Relaxed structures from a DFT study of gaseous TaO(OH); name: hydroxooxotantalum

They can include metastable forms and fragments. An ion may have rearranged or come apart. Learned potentials proposed many of the starting structures.

The neutral form of TaO(OH) (1 H, 2 O and 1 Ta atoms, singlet), relaxed in ωB97X-D3(BJ):
4
pbc="F F F"
Ta 0.616 -0.144 -0.905
O -0.926 -0.48 -1.536
O 0.523 0.283 0.915
H -0.213 0.341 1.526

The anion of TaO(OH) (1 H, 2 O and 1 Ta atoms, charge -1, doublet), relaxed in ωB97X-D3(BJ):
4
pbc="F F F"
Ta 0.614 -0.1 -0.823
O -0.701 -0.496 -1.898
O 0.442 0.286 1.096
H -0.355 0.31 1.624
